Relaxed structures from a DFT study of BuPO3H2 adsorbed on bare TiN(100)

They can include metastable forms and reference structures, such as a clean host or a free molecule. Learned potentials proposed many of the starting structures, and made any amorphous part.

A slab (C4H11N80O3PTi80), relaxed in r2SCAN+rVV10 with the first 80 atoms held:
179
Lattice="13.3585 0 0 0 13.3585 0 0 0 30" pbc="T T F"
N 0 0 5
N 6.679 0 5
Ti 4.676 0.668 5
Ti 11.355 0.668 5
N 2.672 1.336 5
N 9.351 1.336 5
Ti 0.668 2.004 5
Ti 7.347 2.004 5
N 5.343 2.672 5
N 12.023 2.672 5
Ti 3.34 3.34 5
Ti 10.019 3.34 5
N 1.336 4.008 5
N 8.015 4.008 5
Ti 6.011 4.676 5
Ti 12.691 4.676 5
N 4.008 5.343 5
N 10.687 5.343 5
Ti 2.004 6.011 5
Ti 8.683 6.011 5
N 0 6.679 5
N 6.679 6.679 5
Ti 4.676 7.347 5
Ti 11.355 7.347 5
N 2.672 8.015 5
N 9.351 8.015 5
Ti 0.668 8.683 5
Ti 7.347 8.683 5
N 5.343 9.351 5
N 12.023 9.351 5
Ti 3.34 10.019 5
Ti 10.019 10.019 5
N 1.336 10.687 5
N 8.015 10.687 5
Ti 6.011 11.355 5
Ti 12.691 11.355 5
N 4.008 12.023 5
N 10.687 12.023 5
Ti 2.004 12.691 5
Ti 8.683 12.691 5
Ti 0 0 7.112
Ti 6.679 0 7.112
N 4.676 0.668 7.112
N 11.355 0.668 7.112
Ti 2.672 1.336 7.112
Ti 9.351 1.336 7.112
N 0.668 2.004 7.112
N 7.347 2.004 7.112
Ti 5.343 2.672 7.112
Ti 12.023 2.672 7.112
N 3.34 3.34 7.112
N 10.019 3.34 7.112
Ti 1.336 4.008 7.112
Ti 8.015 4.008 7.112
N 6.011 4.676 7.112
N 12.691 4.676 7.112
Ti 4.008 5.343 7.112
Ti 10.687 5.343 7.112
N 2.004 6.011 7.112
N 8.683 6.011 7.112
Ti 0 6.679 7.112
Ti 6.679 6.679 7.112
N 4.676 7.347 7.112
N 11.355 7.347 7.112
Ti 2.672 8.015 7.112
Ti 9.351 8.015 7.112
N 0.668 8.683 7.112
N 7.347 8.683 7.112
Ti 5.343 9.351 7.112
Ti 12.023 9.351 7.112
N 3.34 10.019 7.112
N 10.019 10.019 7.112
Ti 1.336 10.687 7.112
Ti 8.015 10.687 7.112
N 6.011 11.355 7.112
N 12.691 11.355 7.112
Ti 4.008 12.023 7.112
Ti 10.687 12.023 7.112
N 2.004 12.691 7.112
N 8.683 12.691 7.112
N 6.677 -0.001 9.238
Ti 4.674 0.665 9.223
Ti 11.381 0.658 9.228
N 2.67 1.332 9.244
N 9.356 1.332 9.24
Ti 0.663 1.986 9.223
Ti 7.343 2.004 9.22
N 5.34 2.671 9.239
N 12.022 2.669 9.241
Ti 3.339 3.343 9.223
Ti 10.017 3.335 9.222
N 1.335 4.005 9.238
N 8.015 4.007 9.239
Ti 6.011 4.675 9.223
Ti 12.689 4.67 9.221
N 4.008 5.346 9.238
N 10.688 5.345 9.24
Ti 2.006 6.015 9.222
Ti 8.685 6.011 9.222
N 0.001 6.683 9.239
N 6.683 6.68 9.239
Ti 4.681 7.347 9.22
Ti 11.36 7.361 9.22
N 2.668 8.019 9.241
N 9.353 8.016 9.241
Ti 0.652 8.709 9.219
Ti 7.351 8.686 9.223
N 5.339 9.352 9.239
Ti 3.322 10.026 9.224
Ti 10.042 10.014 9.224
N 8.023 10.686 9.24
Ti 6.013 11.353 9.22
Ti 12.71 11.353 9.239
N 4 12.024 9.244
N 10.692 12.022 9.249
Ti 1.971 12.682 9.23
Ti 8.679 12.692 9.223
N -0.001 13.355 9.237
N 12.023 9.354 9.267
N 1.337 10.688 9.271
Ti 6.677 0 11.232
Ti 2.676 1.339 11.236
Ti 9.348 1.336 11.231
Ti 5.343 2.673 11.233
Ti 12.019 2.674 11.236
Ti 1.337 4.01 11.229
Ti 8.015 4.006 11.232
Ti 4.008 5.344 11.232
Ti 10.684 5.339 11.23
Ti 0 6.673 11.227
Ti 6.682 6.679 11.233
Ti 2.677 8.013 11.228
Ti 9.354 8.015 11.235
Ti 5.347 9.35 11.23
Ti 8.013 10.688 11.231
Ti 4.006 12.022 11.235
Ti 10.685 12.023 11.243
N 0.681 8.655 11.302
N 12.678 11.367 11.311
Ti 0.004 0.028 11.389
N 4.676 0.668 11.388
N 11.339 0.675 11.359
N 0.673 2.02 11.357
N 7.346 2.004 11.386
N 3.34 3.341 11.389
N 10.017 3.339 11.388
N 6.012 4.676 11.388
N 12.691 4.674 11.384
N 2.005 6.012 11.387
N 8.683 6.01 11.387
N 4.678 7.347 11.387
N 11.352 7.335 11.364
N 7.348 8.683 11.386
Ti 12.014 9.336 11.421
N 3.35 10.015 11.368
N 10.009 10.021 11.363
Ti 1.342 10.686 11.42
N 6.012 11.354 11.386
N 2.018 12.697 11.355
N 8.681 12.691 11.386
H 13.351 0.093 13.202
O 12.207 9.403 13.421
O 1.141 10.553 13.421
H 12.859 12.502 13.851
P 13.17 10.344 14.152
O 12.465 11.715 14.423
H 0.224 8.54 15.604
C 0.16 9.621 15.76
H 2.293 9.893 15.785
H 1.371 12.189 15.764
H 12.643 9.802 16.389
C 1.439 10.14 16.424
C 1.447 11.639 16.706
H 3.599 11.832 16.872
H 0.556 11.905 17.284
H 1.583 9.598 17.364
C 2.703 12.069 17.451
H 2.705 13.143 17.642
H 2.787 11.558 18.413

The free adsorbate (C4H11O3P), relaxed in r2SCAN+rVV10:
19
C4H11O3P
C 1.065 -0.013 2.825
C 1.152 -0.49 1.383
C 0.032 0.075 0.516
C 0.12 -0.407 -0.932
P -1.229 0.182 -1.944
O -2.6 -0.131 -1.521
O -0.919 1.751 -2.037
O -0.862 -0.388 -3.396
H 1.129 1.076 2.881
H 0.118 -0.311 3.279
H 1.872 -0.425 3.432
H 1.113 -1.584 1.351
H 2.118 -0.205 0.954
H -0.938 -0.213 0.933
H 0.068 1.168 0.539
H 1.057 -0.091 -1.4
H 0.089 -1.499 -0.981
H -1.738 2.258 -2.064
H -1.648 -0.751 -3.818

A slab (C4H11N80O3PTi80), relaxed in rev-vdW-DF2 with the first 80 atoms held:
179
Lattice="13.3772 0 0 0 13.3772 0 0 0 30.042" pbc="T T F"
N 0 0 5.007
N 6.688 0 5.007
Ti 4.683 0.669 5.007
Ti 11.371 0.669 5.007
N 2.676 1.338 5.007
N 9.364 1.338 5.007
Ti 0.669 2.007 5.007
Ti 7.357 2.007 5.007
N 5.351 2.676 5.007
N 12.04 2.676 5.007
Ti 3.345 3.345 5.007
Ti 10.033 3.345 5.007
N 1.338 4.014 5.007
N 8.026 4.014 5.007
Ti 6.019 4.683 5.007
Ti 12.709 4.683 5.007
N 4.014 5.351 5.007
N 10.702 5.351 5.007
Ti 2.007 6.019 5.007
Ti 8.695 6.019 5.007
N 0 6.688 5.007
N 6.688 6.688 5.007
Ti 4.683 7.357 5.007
Ti 11.371 7.357 5.007
N 2.676 8.026 5.007
N 9.364 8.026 5.007
Ti 0.669 8.695 5.007
Ti 7.357 8.695 5.007
N 5.351 9.364 5.007
N 12.04 9.364 5.007
Ti 3.345 10.033 5.007
Ti 10.033 10.033 5.007
N 1.338 10.702 5.007
N 8.026 10.702 5.007
Ti 6.019 11.371 5.007
Ti 12.709 11.371 5.007
N 4.014 12.04 5.007
N 10.702 12.04 5.007
Ti 2.007 12.709 5.007
Ti 8.695 12.709 5.007
Ti 0 0 7.122
Ti 6.688 0 7.122
N 4.683 0.669 7.122
N 11.371 0.669 7.122
Ti 2.676 1.338 7.122
Ti 9.364 1.338 7.122
N 0.669 2.007 7.122
N 7.357 2.007 7.122
Ti 5.351 2.676 7.122
Ti 12.04 2.676 7.122
N 3.345 3.345 7.122
N 10.033 3.345 7.122
Ti 1.338 4.014 7.122
Ti 8.026 4.014 7.122
N 6.019 4.683 7.122
N 12.709 4.683 7.122
Ti 4.014 5.351 7.122
Ti 10.702 5.351 7.122
N 2.007 6.019 7.122
N 8.695 6.019 7.122
Ti 0 6.688 7.122
Ti 6.688 6.688 7.122
N 4.683 7.357 7.122
N 11.371 7.357 7.122
Ti 2.676 8.026 7.122
Ti 9.364 8.026 7.122
N 0.669 8.695 7.122
N 7.357 8.695 7.122
Ti 5.351 9.364 7.122
Ti 12.04 9.364 7.122
N 3.345 10.033 7.122
N 10.033 10.033 7.122
Ti 1.338 10.702 7.122
Ti 8.026 10.702 7.122
N 6.019 11.371 7.122
N 12.709 11.371 7.122
Ti 4.014 12.04 7.122
Ti 10.702 12.04 7.122
N 2.007 12.709 7.122
N 8.695 12.709 7.122
Ti 4.677 0.673 9.223
Ti 11.368 0.654 9.236
N 9.362 1.337 9.25
Ti 0.671 2.009 9.225
Ti 7.353 2.007 9.222
N 5.349 2.675 9.25
N 12.039 2.674 9.249
Ti 3.344 3.345 9.231
Ti 10.034 3.348 9.217
N 8.027 4.015 9.249
Ti 6.017 4.676 9.223
Ti 12.712 4.683 9.223
Ti 2.01 6.016 9.225
Ti 8.7 6.034 9.236
N 6.688 6.691 9.25
Ti 4.678 7.357 9.223
Ti 11.352 7.366 9.243
Ti 0.672 8.694 9.232
Ti 7.383 8.71 9.247
Ti 3.344 10.034 9.216
Ti 10.028 10.035 9.176
Ti 6.031 11.367 9.239
Ti 12.689 11.374 9.243
N 4.015 12.04 9.249
Ti 2.007 12.71 9.224
Ti 8.707 12.682 9.248
N 0.003 0.002 9.252
N 6.69 0.001 9.254
N 2.674 1.338 9.251
N 1.338 4.013 9.251
N 10.704 5.348 9.251
N 4.014 5.35 9.251
N -0.001 6.688 9.251
N 2.676 8.026 9.25
N 9.368 8.037 9.269
N 5.353 9.362 9.254
N 12.036 9.365 9.258
N 1.337 10.704 9.25
N 8.032 10.7 9.297
N 10.698 12.029 9.269
Ti 0.021 0.009 11.246
Ti 6.676 0.031 11.243
Ti 2.676 1.337 11.245
Ti 9.347 1.363 11.235
Ti 5.351 2.678 11.244
Ti 12.039 2.665 11.242
Ti 1.336 4.012 11.245
Ti 8.026 4.025 11.242
Ti 10.721 5.329 11.245
Ti 4.011 5.352 11.245
Ti 0.008 6.668 11.241
Ti 6.663 6.679 11.234
Ti 2.667 8.026 11.246
Ti 5.321 9.342 11.244
Ti 12.149 9.329 11.246
Ti 1.358 10.719 11.241
Ti 4.022 12.039 11.243
Ti 9.348 7.899 11.341
Ti 10.763 12.152 11.342
N 4.676 0.68 11.399
N 11.379 0.695 11.41
N 0.678 2.011 11.399
N 7.353 2.014 11.398
N 3.343 3.345 11.398
N 10.032 3.345 11.394
N 6.01 4.679 11.398
N 12.713 4.676 11.397
N 2.009 6.011 11.401
N 8.686 5.994 11.409
N 11.389 7.342 11.394
N 4.675 7.352 11.399
N 0.683 8.69 11.415
N 7.327 8.685 11.358
N 3.341 10.033 11.397
Ti 7.875 10.75 11.39
N 5.992 11.38 11.422
N 12.732 11.371 11.394
N 2.012 12.713 11.396
N 8.677 12.735 11.357
N 10.12 10.004 11.677
P 9.787 10.115 13.311
O 9.261 8.325 13.416
O 10.439 11.861 13.417
O 8.325 10.601 13.517
H 8.306 8.382 13.61
H 9.642 12.389 13.612
H 11.378 8.632 14.358
H 11.947 10.347 14.364
C 11.088 9.679 14.534
C 10.566 9.846 15.967
H 9.678 9.208 16.111
H 10.238 10.888 16.119
H 11.954 8.448 16.851
H 12.513 10.123 16.86
C 11.623 9.488 17.013
C 11.11 9.652 18.442
H 10.238 9.006 18.624
H 10.799 10.691 18.633
H 11.881 9.392 19.181

A slab (C4H11N80O3PTi80), relaxed in vdW-DF2 with the first 80 atoms held:
179
Lattice="13.6898 0 0 0 13.6898 0 0 0 30.744" pbc="T T F"
N 0 0 5.124
N 6.845 0 5.124
Ti 4.792 0.685 5.124
Ti 11.637 0.685 5.124
N 2.738 1.369 5.124
N 9.583 1.369 5.124
Ti 0.685 2.054 5.124
Ti 7.529 2.054 5.124
N 5.476 2.738 5.124
N 12.321 2.738 5.124
Ti 3.423 3.423 5.124
Ti 10.268 3.423 5.124
N 1.369 4.107 5.124
N 8.214 4.107 5.124
Ti 6.16 4.792 5.124
Ti 13.006 4.792 5.124
N 4.107 5.476 5.124
N 10.952 5.476 5.124
Ti 2.054 6.16 5.124
Ti 8.898 6.16 5.124
N 0 6.845 5.124
N 6.845 6.845 5.124
Ti 4.792 7.529 5.124
Ti 11.637 7.529 5.124
N 2.738 8.214 5.124
N 9.583 8.214 5.124
Ti 0.685 8.898 5.124
Ti 7.529 8.898 5.124
N 5.476 9.583 5.124
N 12.321 9.583 5.124
Ti 3.423 10.268 5.124
Ti 10.268 10.268 5.124
N 1.369 10.952 5.124
N 8.214 10.952 5.124
Ti 6.16 11.637 5.124
Ti 13.006 11.637 5.124
N 4.107 12.321 5.124
N 10.952 12.321 5.124
Ti 2.054 13.006 5.124
Ti 8.898 13.006 5.124
Ti 0 0 7.288
Ti 6.845 0 7.288
N 4.792 0.685 7.288
N 11.637 0.685 7.288
Ti 2.738 1.369 7.288
Ti 9.583 1.369 7.288
N 0.685 2.054 7.288
N 7.529 2.054 7.288
Ti 5.476 2.738 7.288
Ti 12.321 2.738 7.288
N 3.423 3.423 7.288
N 10.268 3.423 7.288
Ti 1.369 4.107 7.288
Ti 8.214 4.107 7.288
N 6.16 4.792 7.288
N 13.006 4.792 7.288
Ti 4.107 5.476 7.288
Ti 10.952 5.476 7.288
N 2.054 6.16 7.288
N 8.898 6.16 7.288
Ti 0 6.845 7.288
Ti 6.845 6.845 7.288
N 4.792 7.529 7.288
N 11.637 7.529 7.288
Ti 2.738 8.214 7.288
Ti 9.583 8.214 7.288
N 0.685 8.898 7.288
N 7.529 8.898 7.288
Ti 5.476 9.583 7.288
Ti 12.321 9.583 7.288
N 3.423 10.268 7.288
N 10.268 10.268 7.288
Ti 1.369 10.952 7.288
Ti 8.214 10.952 7.288
N 6.16 11.637 7.288
N 13.006 11.637 7.288
Ti 4.107 12.321 7.288
Ti 10.952 12.321 7.288
N 2.054 13.006 7.288
N 8.898 13.006 7.288
Ti 10.253 10.254 9.325
Ti 4.788 0.687 9.438
Ti 7.524 2.05 9.433
Ti 0.69 2.057 9.439
Ti 3.422 3.426 9.449
Ti 10.268 3.426 9.428
Ti 6.156 4.784 9.437
Ti 13.012 4.795 9.437
Ti 2.057 6.157 9.444
Ti 8.907 6.192 9.438
Ti 4.781 7.531 9.438
Ti 3.419 10.269 9.432
Ti 2.059 13.005 9.436
N 0.007 0.002 9.476
Ti 11.637 0.675 9.45
N 2.74 1.37 9.477
N 9.581 1.365 9.476
N 5.474 2.737 9.475
N 12.323 2.74 9.475
N 1.369 4.108 9.477
N 8.213 4.112 9.472
N 4.107 5.477 9.477
N 10.956 5.475 9.477
N 13.681 6.846 9.485
N 6.841 6.851 9.477
Ti 11.588 7.556 9.474
N 2.734 8.215 9.478
N 9.589 8.233 9.538
Ti 0.685 8.894 9.451
Ti 7.59 8.916 9.49
N 5.48 9.578 9.489
N 12.304 9.589 9.517
N 1.366 10.953 9.48
Ti 6.177 11.628 9.46
Ti 12.978 11.637 9.47
N 4.113 12.319 9.477
N 10.949 12.3 9.498
Ti 8.917 12.959 9.491
N 6.849 13.687 9.484
N 8.232 10.943 9.551
Ti 0.049 0.017 11.508
Ti 6.839 0.047 11.515
Ti 2.748 1.37 11.513
Ti 9.556 1.412 11.499
Ti 5.475 2.744 11.513
Ti 12.322 2.722 11.511
Ti 1.364 4.102 11.515
Ti 8.206 4.112 11.499
Ti 10.985 5.431 11.509
Ti 4.1 5.478 11.515
Ti 0.01 6.813 11.514
Ti 6.801 6.835 11.498
Ti 2.72 8.215 11.518
Ti 5.425 9.545 11.518
Ti 1.393 10.979 11.514
Ti 4.122 12.32 11.515
N 10.267 3.42 11.649
N 8.88 6.111 11.608
N 7.511 8.887 11.645
Ti 12.43 9.543 11.557
Ti 11.046 12.481 11.59
N 2.066 13.011 11.649
N 8.89 13.03 11.628
N 4.79 0.697 11.654
N 11.65 0.714 11.664
N 0.7 2.058 11.655
N 7.526 2.061 11.653
N 3.423 3.424 11.652
N 6.148 4.79 11.653
N 13.01 4.783 11.651
N 2.048 6.152 11.657
N 4.778 7.523 11.656
N 11.632 7.506 11.661
N 0.679 8.896 11.675
N 3.417 10.264 11.655
Ti 8.013 10.985 11.704
N 6.137 11.64 11.69
N 13.042 11.654 11.652
Ti 9.541 8 11.884
N 10.474 10.268 12.249
O 9.391 7.93 13.807
P 10.058 10.716 13.751
O 8.537 10.895 13.88
O 10.718 12.312 13.863
H 10.009 12.939 14.094
H 8.52 8.049 14.215
H 10.997 8.915 15.038
H 11.962 10.409 15.133
C 10.949 9.992 15.184
C 10.292 10.33 16.542
H 9.271 9.936 16.553
H 10.212 11.417 16.661
H 11.169 8.661 17.603
C 11.086 9.745 17.729
H 12.108 10.141 17.71
H 9.422 9.652 19.14
C 10.434 10.061 19.088
H 10.367 11.14 19.249
H 11.01 9.634 19.912

A slab (C4H11N80O3PTi80), relaxed in rev-vdW-DF2 with the first 80 atoms held:
179
Lattice="13.3772 0 0 0 13.3772 0 0 0 30.042" pbc="T T F"
N 0 0 5.007
N 6.688 0 5.007
Ti 4.683 0.669 5.007
Ti 11.371 0.669 5.007
N 2.676 1.338 5.007
N 9.364 1.338 5.007
Ti 0.669 2.007 5.007
Ti 7.357 2.007 5.007
N 5.351 2.676 5.007
N 12.04 2.676 5.007
Ti 3.345 3.345 5.007
Ti 10.033 3.345 5.007
N 1.338 4.014 5.007
N 8.026 4.014 5.007
Ti 6.019 4.683 5.007
Ti 12.709 4.683 5.007
N 4.014 5.351 5.007
N 10.702 5.351 5.007
Ti 2.007 6.019 5.007
Ti 8.695 6.019 5.007
N 0 6.688 5.007
N 6.688 6.688 5.007
Ti 4.683 7.357 5.007
Ti 11.371 7.357 5.007
N 2.676 8.026 5.007
N 9.364 8.026 5.007
Ti 0.669 8.695 5.007
Ti 7.357 8.695 5.007
N 5.351 9.364 5.007
N 12.04 9.364 5.007
Ti 3.345 10.033 5.007
Ti 10.033 10.033 5.007
N 1.338 10.702 5.007
N 8.026 10.702 5.007
Ti 6.019 11.371 5.007
Ti 12.709 11.371 5.007
N 4.014 12.04 5.007
N 10.702 12.04 5.007
Ti 2.007 12.709 5.007
Ti 8.695 12.709 5.007
Ti 0 0 7.122
Ti 6.688 0 7.122
N 4.683 0.669 7.122
N 11.371 0.669 7.122
Ti 2.676 1.338 7.122
Ti 9.364 1.338 7.122
N 0.669 2.007 7.122
N 7.357 2.007 7.122
Ti 5.351 2.676 7.122
Ti 12.04 2.676 7.122
N 3.345 3.345 7.122
N 10.033 3.345 7.122
Ti 1.338 4.014 7.122
Ti 8.026 4.014 7.122
N 6.019 4.683 7.122
N 12.709 4.683 7.122
Ti 4.014 5.351 7.122
Ti 10.702 5.351 7.122
N 2.007 6.019 7.122
N 8.695 6.019 7.122
Ti 0 6.688 7.122
Ti 6.688 6.688 7.122
N 4.683 7.357 7.122
N 11.371 7.357 7.122
Ti 2.676 8.026 7.122
Ti 9.364 8.026 7.122
N 0.669 8.695 7.122
N 7.357 8.695 7.122
Ti 5.351 9.364 7.122
Ti 12.04 9.364 7.122
N 3.345 10.033 7.122
N 10.033 10.033 7.122
Ti 1.338 10.702 7.122
Ti 8.026 10.702 7.122
N 6.019 11.371 7.122
N 12.709 11.371 7.122
Ti 4.014 12.04 7.122
Ti 10.702 12.04 7.122
N 2.007 12.709 7.122
N 8.695 12.709 7.122
Ti 4.681 0.667 9.232
Ti 11.398 0.659 9.238
Ti 0.663 1.988 9.234
Ti 7.353 2.007 9.229
Ti 3.343 3.348 9.232
Ti 10.031 3.34 9.231
Ti 6.019 4.682 9.232
Ti 12.707 4.677 9.23
Ti 2.009 6.023 9.231
Ti 8.697 6.019 9.232
Ti 4.688 7.357 9.23
Ti 11.376 7.373 9.232
Ti 0.652 8.721 9.23
Ti 7.361 8.697 9.232
Ti 3.326 10.04 9.233
Ti 10.056 10.027 9.235
Ti 6.021 11.369 9.229
Ti 1.974 12.7 9.241
Ti 8.691 12.71 9.232
N -0.001 13.373 9.248
N 6.686 -0.001 9.252
N 2.674 1.333 9.258
N 9.369 1.334 9.254
N 5.348 2.675 9.253
N 12.039 2.673 9.255
N 1.337 4.011 9.252
N 8.026 4.012 9.252
N 4.014 5.353 9.252
N 10.703 5.353 9.254
N 0.001 6.692 9.253
N 6.692 6.689 9.253
N 2.672 8.029 9.254
N 9.367 8.027 9.255
N 5.347 9.366 9.253
N 12.04 9.368 9.28
N 1.339 10.703 9.281
N 8.034 10.701 9.254
Ti 12.729 11.369 9.252
N 4.006 12.041 9.258
N 10.707 12.039 9.261
Ti 6.687 0 11.248
Ti 9.361 1.338 11.245
Ti 5.35 2.676 11.248
Ti 1.339 4.015 11.244
Ti 8.026 4.012 11.247
Ti 10.7 5.347 11.245
Ti 4.014 5.351 11.248
Ti 0 6.683 11.242
Ti 6.691 6.688 11.248
Ti 2.681 8.022 11.243
Ti 5.354 9.363 11.244
Ti 8.024 10.703 11.246
Ti 4.013 12.04 11.25
Ti 2.679 1.341 11.251
Ti 12.036 2.677 11.251
Ti 9.366 8.026 11.251
N 0.681 8.666 11.317
N 12.696 11.384 11.332
Ti 10.698 12.041 11.255
Ti 0.001 0.025 11.399
N 4.682 0.669 11.402
N 11.354 0.676 11.375
N 0.673 2.023 11.374
N 7.356 2.007 11.4
N 3.344 3.345 11.403
N 10.031 3.344 11.402
N 6.02 4.682 11.401
N 12.708 4.681 11.398
N 2.008 6.02 11.401
N 8.695 6.019 11.402
N 11.369 7.345 11.38
N 4.685 7.357 11.4
N 7.358 8.695 11.4
Ti 12.032 9.353 11.435
N 3.356 10.028 11.38
N 10.023 10.036 11.378
Ti 1.347 10.699 11.43
N 6.02 11.37 11.399
N 2.021 12.714 11.373
N 8.693 12.709 11.4
H 13.356 0.091 13.221
O 12.222 9.427 13.443
O 1.175 10.541 13.437
H 12.91 12.507 13.92
P 13.223 10.33 14.195
O 12.56 11.721 14.535
H 0.166 8.45 15.592
H 2.364 9.645 15.669
C 0.211 9.534 15.779
H 1.571 12.016 15.858
C 1.568 9.917 16.384
H 12.759 9.779 16.464
H 3.891 11.453 16.667
C 1.716 11.393 16.755
H 1.731 9.3 17.285
C 3.079 11.694 17.372
H 0.912 11.676 17.457
H 3.175 12.756 17.641
H 3.246 11.101 18.285

A slab (C4H11N80O3PTi80), relaxed in vdW-DF2 with the first 80 atoms held:
179
Lattice="13.6898 0 0 0 13.6898 0 0 0 30.744" pbc="T T F"
N 0 0 5.124
N 6.845 0 5.124
Ti 4.792 0.685 5.124
Ti 11.637 0.685 5.124
N 2.738 1.369 5.124
N 9.583 1.369 5.124
Ti 0.685 2.054 5.124
Ti 7.529 2.054 5.124
N 5.476 2.738 5.124
N 12.321 2.738 5.124
Ti 3.423 3.423 5.124
Ti 10.268 3.423 5.124
N 1.369 4.107 5.124
N 8.214 4.107 5.124
Ti 6.16 4.792 5.124
Ti 13.006 4.792 5.124
N 4.107 5.476 5.124
N 10.952 5.476 5.124
Ti 2.054 6.16 5.124
Ti 8.898 6.16 5.124
N 0 6.845 5.124
N 6.845 6.845 5.124
Ti 4.792 7.529 5.124
Ti 11.637 7.529 5.124
N 2.738 8.214 5.124
N 9.583 8.214 5.124
Ti 0.685 8.898 5.124
Ti 7.529 8.898 5.124
N 5.476 9.583 5.124
N 12.321 9.583 5.124
Ti 3.423 10.268 5.124
Ti 10.268 10.268 5.124
N 1.369 10.952 5.124
N 8.214 10.952 5.124
Ti 6.16 11.637 5.124
Ti 13.006 11.637 5.124
N 4.107 12.321 5.124
N 10.952 12.321 5.124
Ti 2.054 13.006 5.124
Ti 8.898 13.006 5.124
Ti 0 0 7.288
Ti 6.845 0 7.288
N 4.792 0.685 7.288
N 11.637 0.685 7.288
Ti 2.738 1.369 7.288
Ti 9.583 1.369 7.288
N 0.685 2.054 7.288
N 7.529 2.054 7.288
Ti 5.476 2.738 7.288
Ti 12.321 2.738 7.288
N 3.423 3.423 7.288
N 10.268 3.423 7.288
Ti 1.369 4.107 7.288
Ti 8.214 4.107 7.288
N 6.16 4.792 7.288
N 13.006 4.792 7.288
Ti 4.107 5.476 7.288
Ti 10.952 5.476 7.288
N 2.054 6.16 7.288
N 8.898 6.16 7.288
Ti 0 6.845 7.288
Ti 6.845 6.845 7.288
N 4.792 7.529 7.288
N 11.637 7.529 7.288
Ti 2.738 8.214 7.288
Ti 9.583 8.214 7.288
N 0.685 8.898 7.288
N 7.529 8.898 7.288
Ti 5.476 9.583 7.288
Ti 12.321 9.583 7.288
N 3.423 10.268 7.288
N 10.268 10.268 7.288
Ti 1.369 10.952 7.288
Ti 8.214 10.952 7.288
N 6.16 11.637 7.288
N 13.006 11.637 7.288
Ti 4.107 12.321 7.288
Ti 10.952 12.321 7.288
N 2.054 13.006 7.288
N 8.898 13.006 7.288
Ti 7.522 2.055 9.448
Ti 10.264 3.416 9.45
Ti 13.004 4.784 9.447
Ti 2.056 6.164 9.448
Ti 4.801 7.527 9.447
Ti 7.534 8.902 9.45
Ti 6.163 11.633 9.447
Ti 8.891 13.009 9.449
N 6.842 0 9.48
Ti 4.791 0.681 9.451
Ti 11.677 0.672 9.459
N 2.736 1.364 9.487
N 9.588 1.365 9.482
Ti 0.677 2.028 9.455
N 5.472 2.737 9.481
N 12.32 2.736 9.482
Ti 3.421 3.427 9.451
N 1.368 4.103 9.48
N 8.214 4.106 9.48
Ti 6.16 4.79 9.452
N 4.107 5.478 9.48
N 10.953 5.478 9.482
Ti 8.9 6.16 9.451
N 0.001 6.848 9.48
N 6.849 6.845 9.481
Ti 11.643 7.549 9.453
N 2.735 8.217 9.481
N 9.586 8.214 9.484
Ti 0.659 8.934 9.46
N 5.472 9.584 9.481
N 12.321 9.588 9.506
Ti 3.399 10.277 9.455
Ti 10.301 10.259 9.457
N 1.371 10.953 9.506
N 8.223 10.951 9.482
Ti 13.034 11.637 9.488
N 4.098 12.322 9.487
N 10.956 12.321 9.487
Ti 2.006 12.995 9.467
N 0 13.686 9.469
Ti 6.843 0 11.519
Ti 2.742 1.369 11.521
Ti 9.579 1.37 11.514
Ti 5.474 2.738 11.52
Ti 12.315 2.744 11.521
Ti 1.371 4.109 11.514
Ti 8.214 4.105 11.518
Ti 4.107 5.475 11.518
Ti 10.95 5.473 11.516
Ti 0.002 6.837 11.51
Ti 6.848 6.845 11.519
Ti 2.744 8.206 11.51
Ti 9.584 8.214 11.522
Ti 5.477 9.582 11.514
Ti 8.211 10.953 11.516
Ti 4.11 12.321 11.519
Ti 10.945 12.324 11.519
N 11.62 0.693 11.631
N 0.687 2.065 11.635
N 11.635 7.521 11.643
N 0.698 8.863 11.572
N 3.434 10.262 11.638
N 10.258 10.271 11.64
N 12.991 11.658 11.586
N 2.066 13.011 11.637
Ti 13.685 0.032 11.732
N 4.792 0.684 11.658
N 7.528 2.054 11.655
N 3.422 3.422 11.658
N 10.265 3.423 11.657
N 6.161 4.791 11.657
N 13.005 4.79 11.653
N 2.055 6.159 11.656
N 8.898 6.16 11.657
N 4.794 7.528 11.655
N 7.529 8.898 11.655
Ti 12.306 9.566 11.732
Ti 1.392 10.951 11.716
N 6.162 11.636 11.654
N 8.897 13.007 11.654
H 13.631 0.045 13.541
O 12.532 9.685 13.776
O 1.206 10.761 13.763
H 13.226 12.687 14.425
P 13.588 10.512 14.556
O 12.964 11.911 15.03
H 0.263 8.551 15.836
H 2.44 9.787 16.034
C 0.281 9.612 16.099
H 1.626 12.121 16.461
H 13.14 9.786 16.789
C 1.637 9.97 16.757
C 1.748 11.414 17.286
H 3.93 11.514 17.297
H 1.796 9.274 17.588
H 0.925 11.608 17.983
C 3.095 11.672 17.986
H 3.159 12.697 18.357
H 3.234 10.999 18.838
